Relaxed point defects in KLiC2 (Pmmn)

Each is one defect in a periodic cell, named by the atoms that it adds and removes. Nearby atoms may have rearranged, and its site needn't be the most stable one. Unless it was free, the lattice is the bulk crystal's, which may come from another functional.

K in place of one C atom (C31K17Li16, charge +2, atomic moments summing to 0.5 μB), loosely relaxed in r2SCAN:
64
Lattice="-8.2476 0 6.3823 -8.2476 0 -6.3823 0 -10.1172 6.3823" pbc="T T T"
K -9.35 -1.576 -4.025
K -7.031 -3.677 -2.257
C -9.351 -6.928 -1.07
C -9.253 -1.984 -1.122
C -13.366 -1.936 -1.144
C -5.015 -1.869 -1.132
C -9.264 -0.726 -1.122
C -5.023 -0.617 -1.05
C -13.484 -0.692 -0.996
C -8.09 -7.13 -0.935
Li -11.345 -1.3 -0.078
Li -7.328 -5.521 0.039
Li -4.865 -3.722 -0.017
Li -7.117 -1.312 -0.045
Li -3.064 -1.275 0.041
Li -13.372 -3.862 0.07
Li -9.323 -3.551 0.31
C -11.308 -4.452 1.051
C -11.326 -3.199 1.142
C -7.179 -3.171 1.078
C -3.053 -3.181 1.143
K -8.258 -8.917 1.232
C -11.326 -8.269 1.332
C -3.007 -4.423 1.327
C -7.534 -4.274 1.561
K -5.208 -6.228 2.131
K -13.294 -1.38 2.244
K -5.104 -1.372 2.243
K -9.306 -1.235 2.196
K -13.423 -6.357 2.276
K -9.545 -6.182 2.461
K -3.46 -8.82 3.792
K -11.165 -3.674 4.17
K -11.406 -8.833 4.307
K -3.04 -4.005 4.293
K -7.177 -3.915 4.329
K -7.132 -8.884 4.514
C -13.133 -5.58 5.175
C -9.244 -6.969 5.311
C -5.067 -7.003 5.331
C -5.148 -5.75 5.31
C -9.149 -1.807 5.33
C -9.426 -0.58 5.316
C -14.012 -6.473 5.389
C -9.246 -5.714 5.368
C -15.002 -7.383 5.786
Li -1.924 -8.806 5.917
Li -7.125 -1.625 6.233
Li -11.284 -6.197 6.337
Li -9.294 -8.897 6.41
Li -7.195 -6.367 6.436
Li -3.077 -6.419 6.378
Li -13.491 -8.93 6.464
Li -5.051 -8.879 6.534
Li -9.223 -3.829 6.507
C -11.46 -8.205 7.308
C -11.349 -9.456 7.384
C -7.186 -9.56 7.474
C -7.192 -8.304 7.517
C -7.21 -4.489 7.626
C -7.154 -3.236 7.565
C -3.026 -9.526 7.727
K -9.25 -6.476 8.647
K -7.283 -9.383 10.303

K in place of one C atom (C31K17Li16, charge +4, atomic moments summing to 0.5 μB), loosely relaxed in r2SCAN:
64
Lattice="-8.2476 0 6.3823 -8.2476 0 -6.3823 0 -10.1172 6.3823" pbc="T T T"
K -9.647 -1.618 -3.948
K -7.113 -3.516 -2.247
C -5.063 -1.837 -1.181
C -5.118 -0.582 -1.15
C -13.427 -1.871 -1.124
C -9.298 -1.907 -1.118
C -9.261 -0.65 -1.122
C -13.52 -0.633 -0.925
C -9.257 -7.011 -0.846
C -8.058 -7.336 -0.564
C -6.717 -7.568 -0.249
Li -7.402 -5.474 -0.171
Li -11.328 -1.28 -0.051
Li -7.158 -1.18 -0.055
Li -5.015 -3.639 0.03
Li -3.138 -1.285 -0.021
Li -13.37 -3.843 0.066
Li -9.314 -3.447 0.328
C -11.259 -4.487 1.002
C -7.186 -3.067 1.016
K -7.625 -9.902 1.131
C -11.312 -3.238 1.126
C -3.163 -3.199 1.087
C -3.047 -4.44 1.235
C -11.395 -8.29 1.315
C -15.505 -2.996 1.329
C -7.396 -4.255 1.359
K -13.42 -6.255 2.231
K -5.154 -6.178 2.216
K -5.166 -1.303 2.228
K -9.289 -1.204 2.209
K -9.402 -6.301 2.31
K -13.164 -1.44 2.273
K -3.25 -8.83 3.967
K -7.222 -4.017 4.14
K -11.31 -8.855 4.24
K -11.227 -3.777 4.17
K -3.117 -3.914 4.282
K -7.193 -8.763 4.462
C -13.27 -5.723 5.24
C -9.184 -1.832 5.235
C -5.08 -6.959 5.259
C -9.289 -6.939 5.275
C -9.265 -5.684 5.327
C -5.166 -5.706 5.296
C -9.376 -0.594 5.311
C -14.052 -6.657 5.597
Li -7.192 -1.975 5.915
Li -1.739 -8.894 6.186
Li -13.217 -8.87 6.383
Li -9.297 -8.843 6.443
Li -3.147 -6.448 6.388
Li -11.236 -6.243 6.379
Li -7.206 -6.222 6.414
Li -5.099 -8.844 6.491
Li -9.298 -3.812 6.466
C -11.431 -8.199 7.418
C -11.372 -9.454 7.487
C -7.212 -9.42 7.453
C -7.202 -8.164 7.506
C -7.214 -4.243 7.548
C -3.068 -9.546 7.71
K -9.242 -6.357 8.632
K -7.232 -9.276 10.27

Li in place of one C atom (C31K16Li17, charge +1, atomic moments summing to 1 μB), relaxed in r2SCAN:
64
Lattice="-8.2476 0 6.3823 -8.2476 0 -6.3823 0 -10.1172 6.3823" pbc="T T T"
K -9.288 -1.247 -4.114
K -7.218 -3.789 -2.119
C -9.296 -5.703 -1.151
C -9.266 -6.958 -1.085
C -9.317 -1.874 -1.108
C -5.114 -1.871 -1.113
C -13.445 -1.8 -1.105
C -9.298 -0.617 -1.115
C -5.139 -0.615 -1.123
C -13.734 -0.608 -0.831
Li -7.186 -6.358 0.042
Li -9.295 -3.789 0.037
Li -5.129 -3.784 0.032
Li -11.319 -1.26 0.035
Li -3.117 -1.266 0.031
Li -7.216 -1.234 -0.04
Li -13.323 -3.83 0.067
Li -9.358 -8.718 0.178
C -7.212 -4.401 1.089
C -7.213 -3.145 1.119
C -11.333 -4.405 1.151
C -3.096 -4.404 1.153
C -11.341 -3.149 1.167
C -3.089 -3.148 1.172
C -7.215 -8.304 1.293
C -15.467 -3.194 1.326
K -13.393 -6.281 2.195
K -9.284 -6.332 2.195
K -5.125 -6.302 2.209
K -9.25 -1.258 2.214
K -5.184 -1.257 2.22
K -13.396 -1.253 2.268
K -7.219 -4.063 4.004
K -11.364 -8.859 4.218
K -3.064 -8.859 4.227
K -7.218 -8.826 4.17
K -11.339 -3.778 4.177
K -3.088 -3.776 4.188
C -9.278 -6.933 5.227
C -5.154 -6.929 5.233
C -13.37 -5.684 5.216
C -9.307 -5.677 5.248
C -13.394 -6.94 5.259
C -5.123 -5.673 5.25
C -9.248 -1.815 5.252
C -8.952 -0.626 5.531
Li -7.223 -2.086 5.976
Li -11.331 -6.3 6.348
Li -7.218 -6.326 6.343
Li -9.26 -8.829 6.416
Li -5.178 -8.829 6.415
Li -3.099 -6.305 6.354
Li -9.361 -3.834 6.448
Li -13.327 -8.674 6.543
Li -15.479 -9.967 6.566
C -7.218 -9.456 7.516
C -3.099 -9.475 7.549
C -11.317 -8.212 7.544
C -7.219 -8.2 7.511
C -3.125 -8.218 7.544
C -7.218 -4.423 7.45
C -11.348 -9.469 7.557
K -9.287 -6.279 8.586
K -7.214 -8.656 10.43

Li in place of one C atom (C31K16Li17, charge +3), loosely relaxed in r2SCAN:
64
Lattice="-8.2476 0 6.3823 -8.2476 0 -6.3823 0 -10.1172 6.3823" pbc="T T T"
K -9.41 -1.334 -4.096
K -7.159 -3.664 -2.138
C -9.325 -0.624 -1.168
C -5.128 -0.63 -1.171
C -9.289 -1.88 -1.135
C -5.123 -1.886 -1.102
C -13.424 -1.808 -1.027
C -9.283 -6.972 -0.935
C -13.777 -0.618 -0.824
C -8.173 -7.393 -0.461
Li -7.325 -5.659 -0.072
Li -13.294 -3.837 0.026
Li -11.297 -1.257 0.01
Li -3.173 -1.285 0.041
Li -7.222 -1.137 -0.033
C -6.888 -7.678 0.056
Li -5.115 -3.589 0.234
Li -9.282 -3.417 0.339
C -11.234 -4.426 1.026
C -3.112 -4.423 1.152
C -7.251 -4.168 1.202
C -11.292 -3.18 1.185
C -3.152 -3.169 1.219
C -7.234 -2.916 1.227
C -15.484 -3.185 1.458
K -13.398 -6.192 2.101
K -9.298 -6.329 2.191
K -5.16 -6.245 2.184
K -13.29 -1.358 2.273
K -5.181 -1.189 2.323
K -9.29 -1.099 2.359
K -3.158 -8.801 4.075
K -7.233 -3.941 4.118
K -7.214 -8.823 4.229
K -11.398 -8.746 4.223
K -11.388 -3.889 4.202
K -3.056 -3.819 4.227
C -13.271 -6.236 5.137
C -9.278 -6.93 5.169
C -5.129 -6.925 5.167
C -9.306 -5.676 5.229
C -5.098 -5.669 5.2
C -9.263 -1.83 5.379
C -9.009 -0.622 5.616
C -14.127 -6.971 5.723
Li -15.531 -9.67 6.238
Li -7.229 -2.004 6.162
Li -3.076 -6.384 6.305
Li -11.297 -6.277 6.319
Li -7.21 -6.244 6.264
Li -1.536 -8.88 6.38
Li -9.293 -8.82 6.361
Li -5.16 -8.818 6.391
Li -9.379 -3.847 6.443
Li -13.254 -8.838 6.559
C -7.245 -9.376 7.369
C -7.224 -8.12 7.362
C -7.211 -4.354 7.381
C -11.356 -9.455 7.519
C -11.342 -8.199 7.473
C -3.181 -9.496 7.603
C -3.208 -8.239 7.612
K -9.263 -6.301 8.564
K -7.062 -8.754 10.121

Li in place of one C atom (C31K16Li17, charge +5), loosely relaxed in r2SCAN:
64
Lattice="-8.2476 0 6.3823 -8.2476 0 -6.3823 0 -10.1172 6.3823" pbc="T T T"
K -9.53 -1.211 -4.027
K -7.238 -3.156 -2.184
C -5.053 -1.764 -1.08
C -9.452 -1.689 -1.123
C -5.194 -0.515 -1.095
C -9.288 -0.442 -1.115
C -13.42 -0.804 -1.034
C -9.084 -7.208 -0.819
Li -7.315 -5.628 -0.587
C -7.942 -7.557 -0.393
C -6.621 -7.838 -0.124
Li -11.351 -1.166 -0.002
Li -3.199 -1.188 0.04
Li -7.253 -0.964 -0.023
Li -5.127 -3.533 0.125
Li -15.505 -1.177 0.061
Li -13.392 -3.754 0.19
Li -9.387 -3.338 0.195
C -7.337 -4.176 0.721
C -11.233 -4.388 0.945
C -7.268 -2.941 0.929
C -3.211 -4.397 1.133
C -11.365 -3.154 1.15
C -3.196 -3.142 1.218
C -11.407 -8.136 1.254
C -15.518 -2.888 1.411
K -4.993 -6.38 2.245
K -9.375 -6.203 2.214
K -9.354 -1.138 2.228
K -5.206 -1.138 2.194
K -13.411 -6.168 2.268
K -13.232 -1.308 2.372
K -7.012 -4.078 3.511
K -3.186 -8.83 4.146
K -11.311 -8.688 4.243
K -11.229 -3.739 4.23
K -3.283 -3.599 4.245
K -7.225 -8.648 4.341
C -5.088 -6.798 5.218
C -9.224 -6.617 5.196
C -5.646 -1.962 5.218
C -13.142 -6.082 5.295
C -5.265 -5.558 5.333
C -9.008 -1.879 5.343
C -8.997 -5.388 5.351
C -9.415 -0.695 5.43
C -13.95 -6.961 5.731
Li -7.477 -3.378 5.734
Li -1.557 -9.025 6.424
Li -3.23 -6.335 6.378
Li -11.1 -6.237 6.379
Li -13.148 -9.159 6.481
Li -9.251 -8.659 6.453
Li -5.18 -8.712 6.48
Li -7.178 -6.119 6.463
Li -9.454 -3.714 6.706
C -7.249 -9.268 7.489
C -11.256 -8.141 7.494
C -7.213 -8.013 7.534
C -11.372 -9.389 7.581
C -3.216 -9.392 7.659
C -7.222 -4.147 7.794
K -9.23 -6.253 8.736
K -7.275 -9.43 10.274

Li in place of one C atom (C31K16Li17, charge -1), relaxed in r2SCAN:
64
Lattice="-8.2476 0 6.3823 -8.2476 0 -6.3823 0 -10.1172 6.3823" pbc="T T T"
Li -7.214 -0.387 -5.044
K -9.582 -1.187 -3.999
K -7.215 -3.763 -2.11
C -9.304 -6.93 -1.166
C -9.314 -5.671 -1.172
C -13.378 -0.66 -1.205
C -9.314 -1.879 -1.096
C -5.116 -1.882 -1.096
C -9.276 -0.623 -1.071
C -5.155 -0.626 -1.07
Li -11.362 -1.228 -0.07
Li -7.216 -1.211 -0.056
Li -3.072 -1.23 -0.069
Li -7.216 -6.595 0.035
Li -11.336 -6.308 0.002
Li -9.296 -3.821 0.037
Li -5.13 -3.822 0.037
Li -13.43 -3.682 0.031
Li -9.062 -8.858 0.107
C -11.321 -4.4 1.148
C -7.215 -4.439 1.093
C -7.214 -3.181 1.072
C -11.37 -3.145 1.11
C -3.06 -3.146 1.118
C -7.215 -8.591 1.192
C -3.115 -4.4 1.156
C -15.464 -2.7 1.243
K -9.25 -1.248 2.115
K -5.183 -1.248 2.12
K -9.216 -6.555 2.161
K -5.213 -6.554 2.155
K -13.415 -6.223 2.2
K -13.096 -1.192 2.39
K -7.217 -3.97 4.001
K -11.345 -8.79 4.238
K -7.213 -8.769 4.172
K -3.089 -8.794 4.24
K -11.294 -3.862 4.17
K -3.135 -3.859 4.176
C -9.268 -1.911 5.037
C -5.174 -1.914 5.047
C -13.383 -6.93 5.209
C -13.354 -5.671 5.199
C -9.295 -0.658 5.176
C -9.27 -6.872 5.272
C -5.161 -6.875 5.274
C -5.21 -5.622 5.35
C -9.224 -5.62 5.354
Li -7.218 -1.456 5.744
Li -9.248 -8.801 6.422
Li -5.185 -8.804 6.423
Li -11.342 -6.305 6.382
Li -7.217 -6.211 6.358
Li -9.256 -3.682 6.415
Li -13.613 -8.863 6.49
C -11.26 -9.452 7.521
C -3.176 -9.454 7.518
C -7.216 -9.376 7.532
C -11.215 -8.197 7.531
C -3.216 -8.199 7.536
C -7.218 -8.12 7.545
C -7.217 -3.961 7.62
K -9.267 -6.222 8.586
K -7.215 -8.78 10.574

Li in place of one C atom (C31K16Li17, charge -3), loosely relaxed in r2SCAN:
64
Lattice="-8.2476 0 6.3823 -8.2476 0 -6.3823 0 -10.1172 6.3823" pbc="T T T"
K -9.235 -1.163 -4.217
K -7.217 -3.768 -2.14
C -13.289 -1.678 -1.322
C -9.35 -5.639 -1.195
C -9.319 -1.864 -1.17
C -5.102 -1.87 -1.174
C -9.385 -6.897 -1.138
C -9.243 -0.614 -1.061
C -5.19 -0.621 -1.062
C -13.723 -0.579 -0.819
Li -11.409 -1.246 -0.067
Li -7.216 -1.184 -0.052
Li -3.005 -1.244 -0.075
Li -9.311 -3.794 -0.01
Li -5.114 -3.804 -0.015
Li -7.222 -6.511 0.144
Li -9.179 -8.643 0.262
C -7.201 -4.365 0.995
C -7.219 -3.108 1.012
C -11.321 -4.396 1.143
C -3.123 -4.392 1.141
C -11.396 -3.144 1.098
C -3.02 -3.14 1.104
C -7.218 -8.24 1.372
K -5.149 -6.398 2.245
K -13.374 -6.291 2.216
K -9.258 -1.302 2.173
K -5.161 -1.304 2.174
K -13.444 -1.175 2.165
K -9.307 -6.422 2.272
K -7.235 -4.207 3.914
K -11.296 -3.765 4.146
K -7.207 -8.777 4.155
K -3.151 -3.763 4.154
K -11.413 -8.987 4.296
K -3.026 -8.97 4.294
C -9.375 -1.706 5.047
C -13.305 -6.902 5.247
C -13.324 -5.644 5.156
C -9.295 -6.925 5.349
C -5.115 -6.938 5.335
C -9.291 -5.669 5.348
C -5.141 -5.681 5.323
C -8.985 -0.58 5.533
Li -7.222 -1.854 5.759
Li -9.239 -3.7 6.337
Li -5.216 -3.734 6.345
Li -11.353 -6.326 6.377
Li -7.212 -6.298 6.438
Li -3.095 -6.326 6.377
Li -9.244 -8.832 6.462
Li -5.179 -8.84 6.456
Li -15.446 -9.877 6.726
Li -13.496 -8.627 6.655
C -7.228 -3.281 7.266
C -11.27 -9.484 7.539
C -3.146 -9.493 7.533
C -7.207 -9.45 7.608
C -11.246 -8.226 7.607
C -7.226 -8.195 7.571
C -3.2 -8.239 7.64
C -7.19 -4.444 7.771
K -9.303 -6.257 8.606
K -7.22 -8.711 10.574

Li in place of one C atom (C31K16Li17, charge +2, atomic moments summing to 0.4 μB), loosely relaxed in r2SCAN:
64
Lattice="-8.2476 0 6.3823 -8.2476 0 -6.3823 0 -10.1172 6.3823" pbc="T T T"
K -9.333 -1.299 -4.086
K -7.104 -3.671 -2.228
C -9.286 -1.936 -1.128
C -5.066 -1.912 -1.087
C -13.453 -1.765 -1.11
C -9.376 -0.683 -1.116
C -5.107 -0.656 -1.126
C -9.334 -6.927 -1.008
C -8.111 -7.254 -0.812
C -13.673 -0.583 -0.734
Li -7.305 -5.614 0.002
Li -4.909 -3.78 0.016
Li -3.098 -1.273 0.037
Li -11.384 -1.241 -0.006
Li -7.221 -1.24 -0.043
Li -13.378 -3.832 0.066
Li -9.315 -3.503 0.32
C -11.267 -4.431 1.034
C -11.364 -3.183 1.142
C -3.055 -3.16 1.204
C -7.28 -3.016 1.203
C -3.038 -4.415 1.26
C -15.447 -3.264 1.276
C -7.363 -4.25 1.406
K -9.322 -6.4 2.229
K -13.433 -6.291 2.207
K -5.207 -6.265 2.176
K -5.143 -1.345 2.207
K -13.357 -1.309 2.285
K -9.352 -1.194 2.256
K -3.192 -8.812 4.1
K -11.233 -3.77 4.126
K -11.417 -8.798 4.239
K -7.232 -3.872 4.249
K -3.084 -3.839 4.249
K -7.234 -8.888 4.266
C -9.302 -6.942 5.219
C -5.156 -6.944 5.22
C -13.227 -5.689 5.183
C -5.141 -5.687 5.237
C -9.3 -5.686 5.261
C -9.221 -1.725 5.307
C -14.048 -6.628 5.432
C -9.013 -0.532 5.656
C -15.018 -7.537 5.893
Li -3.101 -6.397 6.324
Li -7.236 -6.348 6.329
Li -11.289 -6.203 6.341
Li -7.213 -1.737 6.299
Li -5.177 -8.851 6.42
Li -9.317 -8.847 6.38
Li -1.495 -8.792 6.442
Li -13.321 -8.774 6.548
Li -9.31 -3.838 6.501
Li -15.548 -9.41 6.571
C -7.259 -9.485 7.367
C -11.41 -8.167 7.414
C -7.248 -8.231 7.419
C -11.345 -9.415 7.544
C -7.236 -4.509 7.508
C -3.204 -9.502 7.614
C -3.227 -8.245 7.638
K -9.263 -6.405 8.651
K -7.197 -9.306 10.151

Li in place of one C atom (C31K16Li17, charge +4, atomic moments summing to 0.5 μB), loosely relaxed in r2SCAN:
64
Lattice="-8.2476 0 6.3823 -8.2476 0 -6.3823 0 -10.1172 6.3823" pbc="T T T"
K -9.423 -1.357 -4.092
K -7.152 -3.5 -2.204
C -5.133 -0.615 -1.156
C -9.309 -1.883 -1.131
C -5.103 -1.87 -1.095
C -13.434 -1.796 -1.05
C -9.32 -0.626 -1.145
C -9.308 -6.982 -0.858
C -13.728 -0.601 -0.796
C -8.157 -7.377 -0.485
Li -7.347 -5.565 -0.246
C -6.848 -7.701 -0.112
Li -13.316 -3.841 0.03
Li -11.308 -1.256 0.002
Li -3.18 -1.275 0.049
Li -7.218 -1.143 -0.021
Li -5.107 -3.551 0.239
Li -9.306 -3.42 0.323
C -11.248 -4.44 0.987
C -3.114 -4.423 1.121
C -7.268 -4.235 1.189
C -11.308 -3.199 1.175
C -3.143 -3.17 1.208
C -7.226 -2.983 1.165
C -15.472 -3.16 1.411
K -13.432 -6.205 2.129
K -5.128 -6.221 2.217
K -9.374 -6.268 2.253
K -13.268 -1.368 2.278
K -9.319 -1.173 2.312
K -5.171 -1.217 2.301
K -3.183 -8.826 4.099
K -7.225 -3.962 4.097
K -11.345 -8.796 4.208
K -11.358 -3.829 4.209
K -3.099 -3.789 4.215
K -7.217 -8.823 4.285
C -9.279 -6.923 5.199
C -5.136 -6.932 5.186
C -13.233 -6.136 5.173
C -9.299 -5.667 5.238
C -5.115 -5.675 5.203
C -9.253 -1.774 5.347
C -14.105 -6.92 5.659
C -8.973 -0.589 5.658
Li -7.22 -2.025 6.105
Li -3.159 -6.395 6.328
Li -11.231 -6.27 6.336
Li -7.21 -6.251 6.28
Li -15.471 -9.739 6.371
Li -1.547 -8.903 6.449
Li -9.289 -8.821 6.394
Li -5.168 -8.818 6.418
Li -9.363 -3.828 6.442
Li -13.169 -8.848 6.513
C -7.246 -9.388 7.382
C -7.228 -8.132 7.408
C -7.214 -4.352 7.392
C -11.338 -9.446 7.542
C -11.344 -8.189 7.487
C -3.194 -9.491 7.628
C -3.219 -8.233 7.638
K -9.25 -6.275 8.547
K -7.203 -9.041 10.127

Li in place of one C atom (C31K16Li17, charge -2, atomic moments summing to 0.5 μB), loosely relaxed in r2SCAN:
64
Lattice="-8.2476 0 6.3823 -8.2476 0 -6.3823 0 -10.1172 6.3823" pbc="T T T"
K -9.204 -1.132 -4.213
K -7.218 -3.796 -2.137
C -13.338 -1.755 -1.292
C -9.374 -6.893 -1.153
C -9.341 -5.635 -1.188
C -9.306 -1.877 -1.146
C -5.126 -1.881 -1.145
C -9.273 -0.622 -1.094
C -5.155 -0.626 -1.099
C -13.725 -0.606 -0.893
Li -7.216 -1.216 -0.059
Li -11.328 -6.312 -0.008
Li -9.3 -3.796 0.012
Li -5.128 -3.802 0.005
Li -13.399 -3.74 0.008
Li -11.386 -1.252 -0.037
Li -3.039 -1.253 -0.04
Li -7.225 -6.523 0.138
Li -9.173 -8.606 0.279
C -7.217 -4.378 1.043
C -11.328 -4.388 1.15
C -3.118 -4.39 1.145
C -11.388 -3.134 1.126
C -7.217 -3.121 1.079
C -3.031 -3.136 1.124
C -7.215 -8.275 1.342
K -13.361 -6.303 2.213
K -9.264 -1.273 2.184
K -5.163 -1.281 2.183
K -13.476 -1.137 2.171
K -9.282 -6.388 2.269
K -5.162 -6.384 2.252
K -7.221 -4.106 3.986
K -7.212 -8.79 4.133
K -11.313 -3.764 4.153
K -3.118 -3.767 4.153
K -11.396 -8.934 4.278
K -3.039 -8.926 4.277
C -9.33 -1.762 5.091
C -13.315 -6.898 5.227
C -13.329 -5.639 5.171
C -9.294 -6.919 5.339
C -5.137 -6.922 5.336
C -9.287 -5.664 5.321
C -5.142 -5.666 5.315
C -8.959 -0.601 5.468
Li -7.215 -1.873 5.851
Li -9.247 -8.836 6.43
Li -5.184 -8.84 6.429
Li -11.358 -6.312 6.371
Li -7.218 -6.327 6.425
Li -9.28 -3.74 6.396
Li -15.452 -9.845 6.602
Li -13.502 -8.605 6.665
C -7.215 -3.301 7.327
C -11.278 -9.482 7.534
C -3.155 -9.485 7.526
C -7.212 -9.473 7.556
C -11.263 -8.225 7.572
C -7.219 -8.218 7.552
C -3.171 -8.229 7.585
C -7.22 -4.487 7.759
K -9.326 -6.297 8.604
K -7.215 -8.657 10.527

C in place of one K atom (C33K15Li16, charge +1), loosely relaxed in r2SCAN:
64
Lattice="-8.2476 0 6.3823 -8.2476 0 -6.3823 0 -10.1172 6.3823" pbc="T T T"
K -9.113 -1.049 -4.019
K -7.235 -3.828 -2.062
C -13.34 -0.676 -1.245
C -9.323 -5.752 -1.128
C -5.095 -1.995 -1.12
C -9.3 -1.943 -1.077
C -9.343 -0.689 -1.071
C -5.038 -0.742 -1.106
Li -7.191 -1.238 -0.18
Li -7.234 -6.364 -0.101
Li -11.307 -6.255 -0.055
Li -5.143 -3.869 0.035
Li -13.236 -3.682 0.03
Li -11.376 -1.299 -0.032
Li -3.008 -1.307 -0.042
Li -9.316 -3.853 0.067
C -7.185 -9.534 0.942
C -7.228 -8.28 0.962
C -3.11 -4.452 1.119
C -7.233 -4.442 1.121
C -7.201 -3.184 1.099
C -11.339 -4.445 1.191
C -11.383 -3.189 1.187
C -3.044 -3.199 1.164
K -9.233 -6.508 2.142
K -5.256 -6.485 2.198
K -13.489 -6.326 2.167
K -9.279 -1.308 2.154
K -5.102 -1.32 2.164
K -13.47 -1.184 2.292
K -7.141 -3.668 3.972
K -3.124 -8.899 4.126
K -11.314 -8.816 4.113
K -3.016 -3.82 4.106
K -11.301 -3.934 4.201
C -13.417 -6.998 5.14
C -9.503 -6.386 5.116
C -5.082 -1.932 5.136
C -1.083 -7.005 5.153
C -5.137 -5.758 5.204
C -13.434 -5.745 5.233
C -9.239 -1.985 5.175
C -9.283 -0.729 5.153
C -8.396 -6.942 5.326
C -5.99 -6.66 5.415
C -7.133 -7.423 5.781
Li -7.131 -1.3 6.243
Li -13.406 -8.903 6.317
Li -1.013 -8.923 6.306
Li -11.451 -6.319 6.3
Li -7.366 -5.388 6.284
Li -9.375 -9.023 6.389
Li -5.049 -9.172 6.461
Li -9.337 -3.471 6.709
C -7.127 -8.421 6.788
C -3.217 -8.218 7.35
C -11.317 -8.231 7.408
C -7.156 -3.176 7.394
C -11.351 -9.483 7.513
C -3.037 -9.453 7.492
C -7.159 -9.345 7.637
C -7.466 -4.276 7.912
K -9.332 -6.438 8.585
K -7.209 -8.926 10.559

C in place of one K atom (C33K15Li16, charge +3), loosely relaxed in r2SCAN:
64
Lattice="-8.2476 0 6.3823 -8.2476 0 -6.3823 0 -10.1172 6.3823" pbc="T T T"
K -9.077 -1.011 -3.961
K -7.248 -3.864 -2.077
C -13.271 -1.906 -1.268
C -13.36 -0.654 -1.25
C -9.339 -5.767 -1.071
C -5.117 -2.001 -1.089
C -9.28 -1.925 -1.011
C -9.295 -0.668 -1.005
C -5.045 -0.749 -1.035
Li -7.178 -1.35 -0.226
Li -7.261 -6.406 -0.117
Li -11.282 -6.282 -0.016
Li -5.143 -3.895 0.029
Li -11.372 -1.285 -0.028
Li -2.963 -1.303 -0.026
Li -9.328 -3.87 0.086
Li -13.227 -3.562 0.057
C -7.167 -9.556 0.962
C -7.238 -8.3 0.979
C -7.205 -3.215 1.011
C -7.252 -4.471 1.091
C -3.123 -4.459 1.06
C -11.362 -4.447 1.157
C -11.359 -3.19 1.17
C -3.026 -3.21 1.161
K -9.227 -6.516 2.147
K -5.281 -6.494 2.161
K -13.461 -6.236 2.233
K -5.05 -1.357 2.154
K -9.293 -1.34 2.168
K -13.469 -1.178 2.33
K -7.084 -3.536 3.891
K -3.073 -8.969 4.108
K -11.378 -8.863 4.1
K -2.986 -3.789 4.104
K -11.304 -3.905 4.207
C -13.461 -7.013 5.173
C -1.088 -7.02 5.194
C -9.566 -6.464 5.168
C -13.457 -5.758 5.237
C -5.152 -5.741 5.186
C -9.205 -2.003 5.17
C -9.24 -0.746 5.172
C -8.422 -6.945 5.326
C -6.02 -6.63 5.365
C -7.148 -7.391 5.736
Li -7.415 -5.234 6.2
Li -7.095 -1.308 6.232
Li -0.999 -8.953 6.331
Li -13.43 -8.918 6.332
Li -11.53 -6.337 6.31
Li -9.456 -9.004 6.426
Li -4.943 -9.191 6.511
C -7.109 -8.434 6.662
Li -9.321 -3.379 6.766
C -7.082 -3.254 7.333
C -11.334 -8.227 7.42
C -3.21 -8.215 7.384
C -11.354 -9.482 7.5
C -7.136 -9.393 7.467
C -2.994 -9.447 7.513
C -7.533 -4.276 7.908
K -9.448 -6.348 8.677
K -7.218 -8.928 10.524

C in place of one K atom (C33K15Li16, charge -1), loosely relaxed in r2SCAN:
64
Lattice="-8.2476 0 6.3823 -8.2476 0 -6.3823 0 -10.1172 6.3823" pbc="T T T"
K -9.041 -0.947 -4.058
K -7.176 -3.616 -2.154
C -9.026 -0.08 -1.31
C -9.265 -6.821 -1.163
C -13.419 -1.923 -1.166
C -13.305 -0.673 -1.22
C -5.42 -0.702 -1.188
C -9.227 -5.564 -1.125
C -5.014 -1.885 -1.072
C -9.286 -1.326 -1.082
Li -7.162 -6.264 -0.087
Li -9.219 -8.84 -0.04
Li -11.196 -6.246 0.037
Li -2.957 -1.322 0.035
Li -11.309 -1.24 -0.012
Li -7.308 -1.208 0.011
Li -13.326 -3.787 0.076
Li -5.08 -3.798 0.074
Li -9.245 -3.661 0.136
C -7.118 -9.472 0.875
C -7.119 -8.219 0.879
C -11.168 -8.219 1.097
C -3.065 -4.445 1.148
C -7.209 -3.147 1.148
C -11.235 -4.383 1.244
C -7.164 -4.401 1.208
C -15.416 -3.18 1.209
C -2.987 -3.195 1.241
C -11.334 -3.132 1.172
K -13.364 -6.452 2.063
K -5.114 -1.127 2.071
K -9.053 -6.599 2.296
K -5.2 -6.442 2.252
K -9.309 -1.305 2.317
K -13.45 -1.135 2.262
K -11.412 -8.854 4.048
K -11.244 -3.982 4.226
K -7.187 -3.979 4.233
K -3.016 -3.621 4.21
K -3.336 -8.841 4.46
C -8.663 -8.927 4.707
C -9.008 -7.645 5.035
C -13.304 -6.918 5.16
C -5.442 -6.884 5.186
C -13.412 -5.667 5.215
C -9.267 -0.739 5.216
C -9.295 -6.405 5.255
C -5.021 -5.706 5.31
C -9.227 -1.995 5.264
Li -6.454 -8.86 5.477
Li -13.329 -8.851 6.339
Li -7.158 -1.308 6.295
Li -11.292 -6.36 6.358
Li -7.333 -6.388 6.376
Li -9.238 -3.769 6.601
Li -9.28 -8.846 6.808
C -2.921 -9.474 7.482
C -7.229 -4.433 7.507
C -11.339 -9.479 7.596
C -11.339 -8.224 7.609
C -7.312 -9.475 7.71
C -7.318 -8.221 7.716
K -9.308 -6.273 8.698
K -7.204 -8.845 10.622
